Relaxed surfaces of KMoO3 (Cmcm)

Miller indices refer to the conventional cell with roughly a = 3.9 Å, b = 64.7 Å, c = 3.9 Å. A slab's termination, or an adsorbate's site, needn't be the most stable one. Unless it was free, the lattice is the bulk crystal's, which may come from another functional.

A (010) slab (8 K, 8 Mo and 24 O atoms), relaxed in r2SCAN:
40
Lattice="3.8936 0 0 0 3.9399 0 0 0 45.3455" pbc="T T F"
K 0 2.955 7.81
O 1.947 0.985 7.979
Mo 1.947 0.985 9.789
O 0 0.985 9.854
O 1.947 2.955 9.85
O 1.947 0.985 11.814
K 0 2.955 11.796
O 0 0.985 13.771
Mo 1.947 0.985 13.757
O 1.947 2.955 13.768
O 1.947 0.985 15.739
K 0 2.955 15.721
O 0 0.985 17.683
Mo 1.947 0.985 17.67
O 1.947 2.955 17.689
K 0 2.955 19.644
O 1.947 0.985 19.652
O 0 0.985 21.606
Mo 1.947 0.985 21.583
O 1.947 2.955 21.617
O 1.947 0.985 23.728
O 0 2.955 23.739
Mo 1.947 2.955 23.762
K 0 0.985 25.701
O 1.947 2.955 25.694
O 1.947 0.985 27.657
O 0 2.955 27.662
Mo 1.947 2.955 27.675
K 0 0.985 29.625
O 1.947 2.955 29.607
O 1.947 0.985 31.578
O 0 2.955 31.575
Mo 1.947 2.955 31.589
K 0 0.985 33.549
O 1.947 2.955 33.531
O 1.947 0.985 35.495
O 0 2.955 35.491
Mo 1.947 2.955 35.557
O 1.947 2.955 37.367
K 0 0.985 37.535
